Relaxed structures from a DFT study of an adlayer of CH2CHCHCH2 on Ru(10-11)

They can include metastable forms and reference structures, such as a clean host or a free molecule. Learned potentials proposed many of the starting structures, and made any amorphous part.

A slab (C4H6Ru56), relaxed in rev-vdW-DF2 with the first 28 atoms held:
66
Lattice="9.7555 0 0 -4.8777 9.4871 0 0 0 25" pbc="T T F"
Ru 3.493 0 6
Ru 8.371 1.355 6
Ru 3.493 2.711 6
Ru -1.385 4.066 6
Ru 3.493 5.421 6
Ru -1.385 6.777 6
Ru 3.493 8.132 6
Ru 0.866 0 6.343
Ru 5.743 1.355 6.343
Ru 0.866 2.711 6.343
Ru 5.744 4.066 6.343
Ru 0.866 5.421 6.343
Ru 5.744 6.777 6.343
Ru 0.866 8.132 6.343
Ru 7.241 0 8.058
Ru 2.363 1.355 8.058
Ru 7.241 2.711 8.058
Ru 2.363 4.066 8.058
Ru -2.515 5.421 8.058
Ru 2.363 6.777 8.058
Ru -2.515 8.132 8.058
Ru 4.614 0 8.401
Ru -0.264 1.355 8.401
Ru 4.614 2.711 8.401
Ru -0.264 4.066 8.401
Ru 4.614 5.421 8.401
Ru -0.264 6.777 8.401
Ru 4.614 8.132 8.401
Ru 1.221 5.44 10.147
Ru 1.24 8.14 10.14
Ru 1.226 0.005 10.158
Ru 6.09 1.357 10.157
Ru 1.211 2.715 10.155
Ru 6.086 4.082 10.161
Ru 6.123 6.775 10.159
Ru 8.356 0.002 10.48
Ru 3.465 1.365 10.499
Ru 8.341 2.723 10.486
Ru 3.472 4.072 10.492
Ru -1.408 5.424 10.48
Ru 3.495 6.782 10.491
Ru -1.393 8.155 10.463
Ru 5.034 0.002 12.139
Ru 0.126 1.378 12.133
Ru 0.117 4.086 12.144
Ru 0.146 6.79 12.129
Ru 5.005 2.706 12.15
Ru 5.003 5.407 12.172
Ru 4.976 8.135 12.174
Ru 7.212 1.379 12.424
Ru 2.331 2.725 12.425
Ru 7.231 4.033 12.423
Ru 2.315 5.409 12.416
Ru 2.372 0.049 12.466
Ru -2.447 6.773 12.526
Ru 2.345 8.133 12.479
C 5.068 6.982 14.146
C 4.177 8.128 14.179
H 4.563 5.987 14.258
C -2.384 8.093 14.333
H 3.105 7.868 14.425
H -2.861 9.125 14.411
C -3.269 6.967 14.5
H 4.488 9.026 14.722
H -1.429 8.061 14.859
H -2.922 6.114 15.094

A slab (C4H6Ru56), relaxed in rev-vdW-DF2 with the first 28 atoms held:
66
Lattice="9.7555 0 0 -4.8777 9.4871 0 0 0 25" pbc="T T F"
Ru 3.493 0 6
Ru 8.371 1.355 6
Ru 3.493 2.711 6
Ru -1.385 4.066 6
Ru 3.493 5.421 6
Ru -1.385 6.777 6
Ru 3.493 8.132 6
Ru 0.866 0 6.343
Ru 5.743 1.355 6.343
Ru 0.866 2.711 6.343
Ru 5.744 4.066 6.343
Ru 0.866 5.421 6.343
Ru 5.744 6.777 6.343
Ru 0.866 8.132 6.343
Ru 7.241 0 8.058
Ru 2.363 1.355 8.058
Ru 7.241 2.711 8.058
Ru 2.363 4.066 8.058
Ru -2.515 5.421 8.058
Ru 2.363 6.777 8.058
Ru -2.515 8.132 8.058
Ru 4.614 0 8.401
Ru -0.264 1.355 8.401
Ru 4.614 2.711 8.401
Ru -0.264 4.066 8.401
Ru 4.614 5.421 8.401
Ru -0.264 6.777 8.401
Ru 4.614 8.132 8.401
Ru 6.102 1.374 10.114
Ru 6.098 4.07 10.108
Ru 1.215 0.017 10.159
Ru 1.22 2.715 10.172
Ru 1.218 5.419 10.165
Ru 6.099 6.777 10.15
Ru 1.226 8.143 10.162
Ru 8.339 0.012 10.486
Ru 3.476 1.359 10.476
Ru 8.342 2.727 10.497
Ru 3.474 4.077 10.482
Ru -1.406 5.418 10.501
Ru 3.457 6.786 10.483
Ru -1.401 8.133 10.478
Ru 4.975 0.006 12.131
Ru 5.02 2.718 12.127
Ru 5.044 5.412 12.136
Ru 0.144 6.799 12.135
Ru 5.037 8.118 12.118
Ru 0.162 1.345 12.178
Ru 0.154 4.084 12.2
Ru 2.402 2.716 12.435
Ru 2.383 5.439 12.428
Ru -2.526 6.796 12.42
Ru -2.509 9.478 12.429
Ru 7.181 1.337 12.518
Ru 7.221 4.093 12.547
Ru 2.365 8.132 12.462
H 0.039 3.807 14.123
H -0.156 1.275 14.191
C 8.468 1.404 14.178
C -1.105 3.948 14.169
C 7.617 0.232 14.357
C 7.918 2.727 14.431
H 3.286 8.751 14.44
H -1.312 4.806 14.817
H 6.774 0.31 15.049
H 7.066 2.784 15.116

A slab (C4H6Ru56), relaxed in rev-vdW-DF2 with the first 28 atoms held:
66
Lattice="9.7555 0 0 -4.8777 9.4871 0 0 0 25" pbc="T T F"
Ru 3.493 0 6
Ru 8.371 1.355 6
Ru 3.493 2.711 6
Ru -1.385 4.066 6
Ru 3.493 5.421 6
Ru -1.385 6.777 6
Ru 3.493 8.132 6
Ru 0.866 0 6.343
Ru 5.743 1.355 6.343
Ru 0.866 2.711 6.343
Ru 5.744 4.066 6.343
Ru 0.866 5.421 6.343
Ru 5.744 6.777 6.343
Ru 0.866 8.132 6.343
Ru 7.241 0 8.058
Ru 2.363 1.355 8.058
Ru 7.241 2.711 8.058
Ru 2.363 4.066 8.058
Ru -2.515 5.421 8.058
Ru 2.363 6.777 8.058
Ru -2.515 8.132 8.058
Ru 4.614 0 8.401
Ru -0.264 1.355 8.401
Ru 4.614 2.711 8.401
Ru -0.264 4.066 8.401
Ru 4.614 5.421 8.401
Ru -0.264 6.777 8.401
Ru 4.614 8.132 8.401
Ru 1.216 2.723 10.125
Ru 1.233 5.42 10.136
Ru 1.216 8.139 10.148
Ru 1.216 0.014 10.152
Ru 6.096 1.366 10.162
Ru 6.1 4.074 10.169
Ru 6.1 6.776 10.157
Ru 8.346 0.002 10.479
Ru 3.465 1.373 10.496
Ru -1.392 2.721 10.494
Ru 3.474 4.07 10.471
Ru -1.403 5.43 10.481
Ru 3.483 6.77 10.496
Ru -1.412 8.135 10.494
Ru 0.125 1.36 12.149
Ru 0.146 4.067 12.145
Ru 0.138 6.78 12.143
Ru 5.002 8.156 12.133
Ru 0.131 9.476 12.142
Ru 5.044 2.697 12.177
Ru 5.028 5.429 12.212
Ru 7.247 1.333 12.43
Ru 7.294 4.047 12.438
Ru -2.495 6.819 12.432
Ru 2.337 8.15 12.42
Ru -2.54 9.481 12.42
Ru 2.365 2.692 12.52
Ru 2.312 5.457 12.456
C 3.76 3.328 14.13
C 3.898 4.796 14.088
H 4.734 2.771 14.264
C 5.18 5.425 14.353
H 3.001 5.374 14.46
C 2.595 2.654 14.646
H 5.966 4.784 14.777
H 5.165 6.432 14.78
H 2.73 1.652 15.063
H 1.821 3.253 15.135

A slab (C4H6Ru56), relaxed in rev-vdW-DF2 with the first 28 atoms held:
66
Lattice="9.7555 0 0 -4.8777 9.4871 0 0 0 25" pbc="T T F"
Ru 3.493 0 6
Ru 8.371 1.355 6
Ru 3.493 2.711 6
Ru -1.385 4.066 6
Ru 3.493 5.421 6
Ru -1.385 6.777 6
Ru 3.493 8.132 6
Ru 0.866 0 6.343
Ru 5.743 1.355 6.343
Ru 0.866 2.711 6.343
Ru 5.744 4.066 6.343
Ru 0.866 5.421 6.343
Ru 5.744 6.777 6.343
Ru 0.866 8.132 6.343
Ru 7.241 0 8.058
Ru 2.363 1.355 8.058
Ru 7.241 2.711 8.058
Ru 2.363 4.066 8.058
Ru -2.515 5.421 8.058
Ru 2.363 6.777 8.058
Ru -2.515 8.132 8.058
Ru 4.614 0 8.401
Ru -0.264 1.355 8.401
Ru 4.614 2.711 8.401
Ru -0.264 4.066 8.401
Ru 4.614 5.421 8.401
Ru -0.264 6.777 8.401
Ru 4.614 8.132 8.401
Ru 6.091 1.358 10.149
Ru 1.217 2.722 10.145
Ru 1.218 5.43 10.129
Ru 1.218 0.013 10.151
Ru 6.11 4.078 10.159
Ru 6.103 6.778 10.166
Ru 1.229 8.133 10.153
Ru 3.468 1.361 10.48
Ru 8.349 2.716 10.493
Ru 3.484 4.08 10.482
Ru -1.392 5.418 10.48
Ru 3.475 6.779 10.492
Ru -1.403 8.14 10.48
Ru 3.483 9.48 10.498
Ru 5.013 -0.001 12.139
Ru 0.123 1.381 12.148
Ru 5.018 2.695 12.134
Ru 0.151 4.08 12.141
Ru 0.084 6.787 12.131
Ru 4.996 5.402 12.178
Ru 5.043 8.148 12.166
Ru 2.374 0.077 12.41
Ru 7.216 1.352 12.422
Ru 2.346 2.711 12.417
Ru 7.261 4.025 12.436
Ru 2.312 5.422 12.503
Ru -2.506 6.813 12.471
Ru 2.349 8.145 12.458
C 5.791 7.152 14.136
C 5.155 5.839 14.297
C 2.655 6.602 14.295
H 5.133 8.044 14.324
C 3.723 5.617 14.372
H 2.976 7.686 14.373
H -3.048 7.328 14.739
H 5.759 5.072 14.797
H 3.455 4.673 14.859
H 1.796 6.425 14.949

A slab (C4H6Ru56), relaxed in rev-vdW-DF2 with the first 28 atoms held:
66
Lattice="9.7555 0 0 -4.8777 9.4871 0 0 0 25" pbc="T T F"
Ru 3.493 0 6
Ru 8.371 1.355 6
Ru 3.493 2.711 6
Ru -1.385 4.066 6
Ru 3.493 5.421 6
Ru -1.385 6.777 6
Ru 3.493 8.132 6
Ru 0.866 0 6.343
Ru 5.743 1.355 6.343
Ru 0.866 2.711 6.343
Ru 5.744 4.066 6.343
Ru 0.866 5.421 6.343
Ru 5.744 6.777 6.343
Ru 0.866 8.132 6.343
Ru 7.241 0 8.058
Ru 2.363 1.355 8.058
Ru 7.241 2.711 8.058
Ru 2.363 4.066 8.058
Ru -2.515 5.421 8.058
Ru 2.363 6.777 8.058
Ru -2.515 8.132 8.058
Ru 4.614 0 8.401
Ru -0.264 1.355 8.401
Ru 4.614 2.711 8.401
Ru -0.264 4.066 8.401
Ru 4.614 5.421 8.401
Ru -0.264 6.777 8.401
Ru 4.614 8.132 8.401
Ru 1.226 0.013 10.147
Ru 1.223 2.714 10.15
Ru 6.105 1.362 10.158
Ru 6.096 4.074 10.166
Ru 1.214 5.423 10.155
Ru 6.095 6.785 10.153
Ru 1.222 8.138 10.151
Ru 3.491 1.365 10.478
Ru 8.33 2.708 10.503
Ru 3.483 4.083 10.485
Ru -1.42 5.411 10.496
Ru 3.463 6.791 10.498
Ru -1.403 8.13 10.48
Ru 3.47 9.481 10.479
Ru 0.16 1.359 12.123
Ru 4.974 2.72 12.135
Ru 0.147 4.067 12.137
Ru 4.998 5.453 12.148
Ru 0.128 6.772 12.139
Ru 5.019 8.145 12.132
Ru 0.091 9.484 12.128
Ru 2.353 0.006 12.428
Ru 2.348 2.72 12.428
Ru 2.346 5.428 12.431
Ru -2.534 6.813 12.423
Ru 7.25 1.353 12.523
Ru 7.25 4.098 12.517
Ru 2.34 8.121 12.464
C 7.584 0.215 14.403
C 6.83 1.434 14.598
C 7.501 2.714 14.582
C 6.813 3.972 14.639
H 8.642 0.207 14.679
H 2.177 8.762 14.669
H -1.173 2.712 14.752
H 5.77 1.394 14.87
H 5.741 3.949 14.872
H -2.409 4.811 15.097

A slab (C8H12Ru56), relaxed in rev-vdW-DF2 with the first 28 atoms held:
76
Lattice="9.7555 0 0 -4.8777 9.4871 0 0 0 25" pbc="T T F"
Ru 3.493 0 6
Ru 8.371 1.355 6
Ru 3.493 2.711 6
Ru -1.385 4.066 6
Ru 3.493 5.421 6
Ru -1.385 6.777 6
Ru 3.493 8.132 6
Ru 0.866 0 6.343
Ru 5.743 1.355 6.343
Ru 0.866 2.711 6.343
Ru 5.744 4.066 6.343
Ru 0.866 5.421 6.343
Ru 5.744 6.777 6.343
Ru 0.866 8.132 6.343
Ru 7.241 0 8.058
Ru 2.363 1.355 8.058
Ru 7.241 2.711 8.058
Ru 2.363 4.066 8.058
Ru -2.515 5.421 8.058
Ru 2.363 6.777 8.058
Ru -2.515 8.132 8.058
Ru 4.614 0 8.401
Ru -0.264 1.355 8.401
Ru 4.614 2.711 8.401
Ru -0.264 4.066 8.401
Ru 4.614 5.421 8.401
Ru -0.264 6.777 8.401
Ru 4.614 8.132 8.401
Ru 6.098 1.374 10.127
Ru 6.103 4.071 10.124
Ru 1.228 5.411 10.149
Ru 1.213 0.018 10.15
Ru 1.221 2.716 10.158
Ru 6.1 6.766 10.155
Ru 1.219 8.14 10.152
Ru 8.336 0.008 10.478
Ru 3.473 1.364 10.483
Ru -1.398 2.73 10.506
Ru 3.482 4.083 10.469
Ru -1.406 5.422 10.485
Ru 3.465 6.776 10.497
Ru -1.411 8.129 10.479
Ru 5.049 2.692 12.135
Ru 0.151 6.792 12.13
Ru 5.03 8.133 12.105
Ru 0.103 9.478 12.124
Ru 0.154 1.336 12.171
Ru 0.163 4.077 12.175
Ru 5.061 5.418 12.221
Ru -2.482 6.822 12.423
Ru 2.361 8.148 12.446
Ru -2.512 9.461 12.415
Ru 7.216 1.317 12.528
Ru 2.42 2.68 12.529
Ru 7.298 4.061 12.548
Ru 2.35 5.473 12.451
C 3.764 3.347 14.145
H 0.067 3.807 14.116
C 3.879 4.816 14.083
H -0.134 1.277 14.194
C 8.492 1.411 14.193
C -1.065 3.955 14.196
H 4.742 2.807 14.273
C 7.639 0.243 14.383
C 7.949 2.738 14.449
H 2.953 5.376 14.429
C 5.133 5.482 14.373
H 3.299 8.759 14.461
C 2.599 2.667 14.658
H -1.251 4.818 14.844
H 5.919 4.876 14.841
H 5.083 6.502 14.765
H 6.796 0.325 15.077
H 2.741 1.671 15.088
H 7.111 2.791 15.155
H 1.844 3.272 15.173

A slab (C8H12Ru56), relaxed in rev-vdW-DF2 with the first 28 atoms held:
76
Lattice="9.7555 0 0 -4.8777 9.4871 0 0 0 25" pbc="T T F"
Ru 3.493 0 6
Ru 8.371 1.355 6
Ru 3.493 2.711 6
Ru -1.385 4.066 6
Ru 3.493 5.421 6
Ru -1.385 6.777 6
Ru 3.493 8.132 6
Ru 0.866 0 6.343
Ru 5.743 1.355 6.343
Ru 0.866 2.711 6.343
Ru 5.744 4.066 6.343
Ru 0.866 5.421 6.343
Ru 5.744 6.777 6.343
Ru 0.866 8.132 6.343
Ru 7.241 0 8.058
Ru 2.363 1.355 8.058
Ru 7.241 2.711 8.058
Ru 2.363 4.066 8.058
Ru -2.515 5.421 8.058
Ru 2.363 6.777 8.058
Ru -2.515 8.132 8.058
Ru 4.614 0 8.401
Ru -0.264 1.355 8.401
Ru 4.614 2.711 8.401
Ru -0.264 4.066 8.401
Ru 4.614 5.421 8.401
Ru -0.264 6.777 8.401
Ru 4.614 8.132 8.401
Ru 6.096 1.362 10.146
Ru 6.095 4.083 10.117
Ru 1.226 5.438 10.137
Ru 6.104 6.769 10.137
Ru 1.219 8.126 10.118
Ru 1.223 2.724 10.169
Ru -3.652 9.484 10.17
Ru 8.352 0.002 10.486
Ru 3.451 1.36 10.483
Ru 8.352 2.719 10.486
Ru 3.469 4.072 10.481
Ru -1.401 5.412 10.489
Ru 3.475 6.794 10.49
Ru -1.41 8.134 10.485
Ru 5.073 0.004 12.114
Ru 0.151 1.358 12.127
Ru 5.072 2.715 12.114
Ru 5.052 5.413 12.138
Ru 0.175 6.791 12.138
Ru 0.124 4.051 12.165
Ru 5.005 8.156 12.163
Ru 7.242 1.361 12.406
Ru 2.401 0.018 12.455
Ru 2.399 2.703 12.452
Ru 7.252 4.045 12.549
Ru 2.367 5.381 12.53
Ru -2.509 6.826 12.532
Ru 2.375 8.167 12.553
H 0.014 4.305 14.112
H 4.906 7.9 14.106
C -1.12 4.181 14.191
H 4.755 5.382 14.183
C 3.628 5.487 14.207
C -1.248 6.728 14.21
H -0.121 6.828 14.186
C 3.772 8.033 14.185
C 2.805 4.3 14.387
C -1.83 5.42 14.446
C 3.054 6.8 14.443
C -2.067 7.92 14.383
H 3.367 3.343 14.459
H -1.498 8.874 14.459
H -1.328 3.33 14.848
H 3.571 8.888 14.839
H 1.975 4.363 15.1
H -2.683 5.379 15.133
H 2.203 6.847 15.133
H -2.897 7.863 15.097

A slab (C8H12Ru56), relaxed in rev-vdW-DF2 with the first 28 atoms held:
76
Lattice="9.7555 0 0 -4.8777 9.4871 0 0 0 25" pbc="T T F"
Ru 3.493 0 6
Ru 8.371 1.355 6
Ru 3.493 2.711 6
Ru -1.385 4.066 6
Ru 3.493 5.421 6
Ru -1.385 6.777 6
Ru 3.493 8.132 6
Ru 0.866 0 6.343
Ru 5.743 1.355 6.343
Ru 0.866 2.711 6.343
Ru 5.744 4.066 6.343
Ru 0.866 5.421 6.343
Ru 5.744 6.777 6.343
Ru 0.866 8.132 6.343
Ru 7.241 0 8.058
Ru 2.363 1.355 8.058
Ru 7.241 2.711 8.058
Ru 2.363 4.066 8.058
Ru -2.515 5.421 8.058
Ru 2.363 6.777 8.058
Ru -2.515 8.132 8.058
Ru 4.614 0 8.401
Ru -0.264 1.355 8.401
Ru 4.614 2.711 8.401
Ru -0.264 4.066 8.401
Ru 4.614 5.421 8.401
Ru -0.264 6.777 8.401
Ru 4.614 8.132 8.401
Ru 6.096 4.093 10.122
Ru 1.23 5.435 10.135
Ru 6.107 6.778 10.136
Ru 1.222 8.128 10.122
Ru 6.1 1.355 10.152
Ru 1.222 2.728 10.165
Ru -3.663 9.477 10.158
Ru 8.336 0.006 10.502
Ru 3.457 1.36 10.473
Ru 8.342 2.723 10.482
Ru 3.473 4.074 10.475
Ru -1.4 5.439 10.488
Ru 3.476 6.799 10.498
Ru -1.403 8.145 10.486
Ru 5.057 0.004 12.125
Ru 0.166 1.362 12.117
Ru 5.009 2.693 12.101
Ru 0.13 4.057 12.149
Ru 5.056 5.399 12.139
Ru 0.167 6.795 12.151
Ru 5.069 8.136 12.197
Ru 2.391 0.034 12.416
Ru 7.249 1.372 12.434
Ru 2.385 2.708 12.456
Ru 7.233 4.016 12.52
Ru 2.364 5.396 12.529
Ru 2.393 8.166 12.543
Ru -2.462 6.798 12.562
H 0.077 6.604 14.105
H 4.952 7.892 14.124
H -0.208 4.111 14.229
C -1.326 4.258 14.242
H 4.759 5.365 14.178
C 3.632 5.482 14.2
C -1.049 6.79 14.199
C 3.808 8.027 14.17
C 2.793 4.304 14.382
C 3.075 6.803 14.433
C 7.58 3.104 14.461
H 3.342 3.339 14.462
C -1.834 5.608 14.463
H 8.099 2.135 14.584
H -1.21 7.681 14.812
H 3.605 8.883 14.823
H 6.7 3.213 15.104
H 1.96 4.378 15.091
H 2.231 6.862 15.131
H -2.681 5.699 15.152

A slab (C8H12Ru56), relaxed in rev-vdW-DF2 with the first 28 atoms held:
76
Lattice="9.7555 0 0 -4.8777 9.4871 0 0 0 25" pbc="T T F"
Ru 3.493 0 6
Ru 8.371 1.355 6
Ru 3.493 2.711 6
Ru -1.385 4.066 6
Ru 3.493 5.421 6
Ru -1.385 6.777 6
Ru 3.493 8.132 6
Ru 0.866 0 6.343
Ru 5.743 1.355 6.343
Ru 0.866 2.711 6.343
Ru 5.744 4.066 6.343
Ru 0.866 5.421 6.343
Ru 5.744 6.777 6.343
Ru 0.866 8.132 6.343
Ru 7.241 0 8.058
Ru 2.363 1.355 8.058
Ru 7.241 2.711 8.058
Ru 2.363 4.066 8.058
Ru -2.515 5.421 8.058
Ru 2.363 6.777 8.058
Ru -2.515 8.132 8.058
Ru 4.614 0 8.401
Ru -0.264 1.355 8.401
Ru 4.614 2.711 8.401
Ru -0.264 4.066 8.401
Ru 4.614 5.421 8.401
Ru -0.264 6.777 8.401
Ru 4.614 8.132 8.401
Ru 1.229 0.002 10.149
Ru 1.207 2.723 10.146
Ru 1.223 5.436 10.148
Ru 6.087 1.364 10.168
Ru 6.111 4.063 10.161
Ru 6.098 6.787 10.152
Ru 1.234 8.125 10.158
Ru 8.346 0.031 10.454
Ru 3.481 1.355 10.49
Ru 8.33 2.717 10.493
Ru 3.485 4.08 10.488
Ru -1.398 5.445 10.467
Ru 3.469 6.777 10.479
Ru -1.388 8.143 10.504
Ru 0.135 1.372 12.125
Ru 0.137 4.071 12.132
Ru 5.018 8.156 12.114
Ru 4.993 2.707 12.155
Ru 4.966 5.429 12.178
Ru 0.138 6.759 12.154
Ru 0.089 9.484 12.209
Ru 2.33 0.017 12.444
Ru 2.307 2.71 12.403
Ru -2.533 6.809 12.448
Ru 7.261 1.364 12.451
Ru 7.294 4.063 12.529
Ru 2.348 5.383 12.459
Ru 2.417 8.135 12.51
C 5.05 4.293 14.146
H 4.535 3.304 14.245
C 4.157 5.436 14.182
C 0.272 8.341 14.239
C 4.33 0.039 14.272
C -2.399 5.394 14.321
C 2.592 9.405 14.327
H 7.011 0.953 14.426
H 3.085 5.172 14.422
H -2.872 6.428 14.4
H -0.256 7.374 14.364
C 6.468 4.269 14.5
C 1.702 8.287 14.517
H -1.623 9.366 14.515
H 4.469 6.339 14.718
H 4.721 0.928 14.778
H 3.571 9.364 14.809
H -1.444 5.352 14.852
H 6.809 3.434 15.122
H 2.057 7.422 15.089

A slab (C12H18Ru56), relaxed in rev-vdW-DF2 with the first 28 atoms held:
86
Lattice="9.7555 0 0 -4.8777 9.4871 0 0 0 25" pbc="T T F"
Ru 3.493 0 6
Ru 8.371 1.355 6
Ru 3.493 2.711 6
Ru -1.385 4.066 6
Ru 3.493 5.421 6
Ru -1.385 6.777 6
Ru 3.493 8.132 6
Ru 0.866 0 6.343
Ru 5.743 1.355 6.343
Ru 0.866 2.711 6.343
Ru 5.744 4.066 6.343
Ru 0.866 5.421 6.343
Ru 5.744 6.777 6.343
Ru 0.866 8.132 6.343
Ru 7.241 0 8.058
Ru 2.363 1.355 8.058
Ru 7.241 2.711 8.058
Ru 2.363 4.066 8.058
Ru -2.515 5.421 8.058
Ru 2.363 6.777 8.058
Ru -2.515 8.132 8.058
Ru 4.614 0 8.401
Ru -0.264 1.355 8.401
Ru 4.614 2.711 8.401
Ru -0.264 4.066 8.401
Ru 4.614 5.421 8.401
Ru -0.264 6.777 8.401
Ru 4.614 8.132 8.401
Ru 1.22 0.011 10.111
Ru 6.085 1.37 10.126
Ru 1.22 2.708 10.149
Ru 6.1 4.054 10.136
Ru 6.117 6.786 10.128
Ru 1.202 8.144 10.13
Ru 1.225 5.431 10.168
Ru 3.462 1.345 10.486
Ru 8.351 2.709 10.495
Ru 3.472 4.074 10.482
Ru -1.401 5.441 10.458
Ru 3.465 6.807 10.481
Ru -1.398 8.133 10.505
Ru 3.467 9.477 10.516
Ru 5.043 0.005 12.144
Ru 0.134 4.062 12.122
Ru 5.057 5.427 12.095
Ru 0.167 1.36 12.153
Ru 5.072 2.715 12.154
Ru 0.199 6.764 12.215
Ru 5.058 8.119 12.155
Ru 2.437 5.396 12.44
Ru -2.505 6.786 12.427
Ru 2.409 0.019 12.517
Ru 7.286 1.349 12.53
Ru 2.377 2.755 12.539
Ru 7.265 4.084 12.526
Ru 2.443 8.142 12.535
H 4.886 0.334 14.102
H 0.031 1.045 14.094
C -0.985 6.169 14.111
C 3.756 0.192 14.186
C 8.669 1.269 14.172
C 3.658 2.734 14.202
H 4.786 2.831 14.197
C -1.257 4.727 14.241
C 4.934 7.969 14.301
C 3.054 1.437 14.438
C 2.82 3.92 14.352
H 3.389 4.88 14.414
C 0.342 6.693 14.354
H -1.835 6.828 14.449
C 3.49 8.232 14.439
C 7.858 0.102 14.481
H -0.383 4.099 14.505
C 7.186 4.27 14.645
H 5.207 6.957 14.633
H 8.546 2.142 14.815
H 1.065 5.982 14.773
H 0.429 7.687 14.8
H -4.164 8.707 14.791
H -1.329 8.854 14.877
H 6.478 5.029 14.998
H 2.903 7.495 15.006
H 6.983 0.27 15.119
H 2.203 1.406 15.129
H 2 3.864 15.079
H 7.096 3.321 15.182

A slab (C12H18Ru56), relaxed in rev-vdW-DF2 with the first 28 atoms held:
86
Lattice="9.7555 0 0 -4.8777 9.4871 0 0 0 25" pbc="T T F"
Ru 3.493 0 6
Ru 8.371 1.355 6
Ru 3.493 2.711 6
Ru -1.385 4.066 6
Ru 3.493 5.421 6
Ru -1.385 6.777 6
Ru 3.493 8.132 6
Ru 0.866 0 6.343
Ru 5.743 1.355 6.343
Ru 0.866 2.711 6.343
Ru 5.744 4.066 6.343
Ru 0.866 5.421 6.343
Ru 5.744 6.777 6.343
Ru 0.866 8.132 6.343
Ru 7.241 0 8.058
Ru 2.363 1.355 8.058
Ru 7.241 2.711 8.058
Ru 2.363 4.066 8.058
Ru -2.515 5.421 8.058
Ru 2.363 6.777 8.058
Ru -2.515 8.132 8.058
Ru 4.614 0 8.401
Ru -0.264 1.355 8.401
Ru 4.614 2.711 8.401
Ru -0.264 4.066 8.401
Ru 4.614 5.421 8.401
Ru -0.264 6.777 8.401
Ru 4.614 8.132 8.401
Ru 1.219 0.023 10.132
Ru 1.222 2.721 10.138
Ru 6.105 4.071 10.148
Ru 1.229 5.418 10.148
Ru 6.112 6.776 10.149
Ru 6.111 1.359 10.155
Ru 1.232 8.148 10.156
Ru 3.476 1.377 10.484
Ru 8.34 2.723 10.507
Ru 3.472 4.075 10.504
Ru -1.394 5.444 10.468
Ru 3.475 6.774 10.464
Ru -1.404 8.155 10.478
Ru 3.473 9.485 10.49
Ru 5.039 2.728 12.144
Ru 5.049 5.433 12.127
Ru 0.183 6.786 12.099
Ru 5.002 8.115 12.109
Ru 5.058 0.004 12.151
Ru 0.173 1.339 12.15
Ru 0.182 4.068 12.153
Ru -2.495 6.803 12.424
Ru 7.315 1.39 12.541
Ru 7.295 4.126 12.524
Ru 2.415 5.401 12.545
Ru -2.511 9.436 12.515
Ru 2.421 2.687 12.554
Ru 2.406 8.145 12.565
H 5.024 2.298 14.024
C 3.92 2.599 14.143
C 3.58 0.1 14.225
C 8.749 1.333 14.23
H -0.043 1.905 14.199
H -0.101 3.894 14.234
C -1.115 4.374 14.228
H -0.182 9.434 14.217
C 3.087 1.453 14.436
C -2.173 8.447 14.425
C 3.285 5.973 14.49
C 3.273 7.435 14.494
H -1.666 7.468 14.534
C 7.574 2.093 14.596
C 7.523 3.548 14.602
H -1.069 5.381 14.647
H 8.883 0.369 14.718
C 2.085 5.224 14.671
H 4.263 5.503 14.674
H 4.244 7.908 14.696
C 2.073 8.185 14.696
H 3.863 3.458 14.812
H 1.186 5.75 14.998
H 1.168 7.651 14.998
H 2.135 4.205 15.057
H -3.03 8.562 15.098
H 2.145 9.174 15.143
H 2.267 1.574 15.156
H 6.844 1.601 15.25
H 6.733 4.006 15.208

A slab (C12H18Ru56), relaxed in rev-vdW-DF2 with the first 28 atoms held:
86
Lattice="9.7555 0 0 -4.8777 9.4871 0 0 0 25" pbc="T T F"
Ru 3.493 0 6
Ru 8.371 1.355 6
Ru 3.493 2.711 6
Ru -1.385 4.066 6
Ru 3.493 5.421 6
Ru -1.385 6.777 6
Ru 3.493 8.132 6
Ru 0.866 0 6.343
Ru 5.743 1.355 6.343
Ru 0.866 2.711 6.343
Ru 5.744 4.066 6.343
Ru 0.866 5.421 6.343
Ru 5.744 6.777 6.343
Ru 0.866 8.132 6.343
Ru 7.241 0 8.058
Ru 2.363 1.355 8.058
Ru 7.241 2.711 8.058
Ru 2.363 4.066 8.058
Ru -2.515 5.421 8.058
Ru 2.363 6.777 8.058
Ru -2.515 8.132 8.058
Ru 4.614 0 8.401
Ru -0.264 1.355 8.401
Ru 4.614 2.711 8.401
Ru -0.264 4.066 8.401
Ru 4.614 5.421 8.401
Ru -0.264 6.777 8.401
Ru 4.614 8.132 8.401
Ru 6.101 1.355 10.111
Ru 1.203 2.711 10.128
Ru 6.114 4.069 10.127
Ru 6.1 6.8 10.137
Ru 1.219 8.146 10.148
Ru -3.67 9.484 10.126
Ru 1.223 5.422 10.169
Ru 8.341 0.017 10.488
Ru 3.465 1.375 10.515
Ru -1.397 2.721 10.503
Ru 3.462 4.046 10.485
Ru -1.401 5.408 10.46
Ru 3.472 6.779 10.477
Ru -1.404 8.145 10.492
Ru 0.166 1.359 12.144
Ru 5.056 5.424 12.095
Ru 0.131 6.788 12.12
Ru 5.043 -0.001 12.154
Ru 5.06 2.728 12.152
Ru 0.197 4.081 12.22
Ru 5.069 8.133 12.156
Ru 7.249 4.068 12.421
Ru 2.435 5.457 12.437
Ru 2.404 0.019 12.531
Ru 7.287 1.345 12.523
Ru 2.445 2.713 12.537
Ru -2.491 6.769 12.525
Ru 2.375 8.097 12.538
H 4.907 0.305 14.098
H 0.013 1.027 14.103
C -0.991 4.673 14.113
C 3.79 0.081 14.173
C 8.639 1.172 14.186
C -1.268 6.115 14.24
H 4.777 8.013 14.202
C 3.65 8.117 14.204
C 4.923 2.876 14.298
C 3.481 2.605 14.441
H -1.842 4.013 14.444
C 0.336 4.152 14.36
H 3.36 5.971 14.406
C 2.802 6.94 14.351
C 3.053 9.418 14.439
C 2.976 1.246 14.482
H -0.393 6.744 14.5
H 5.188 3.89 14.634
C -2.579 6.573 14.645
H 5.588 2.142 14.786
H 0.426 3.157 14.802
H 1.056 4.864 14.781
H -1.213 8.694 14.815
H 8.433 1.999 14.875
H 2.892 3.338 15.012
H 6.468 5.813 14.994
H 2.102 1.075 15.12
H 1.982 7 15.077
H 2.204 9.454 15.132
H -2.667 7.519 15.187
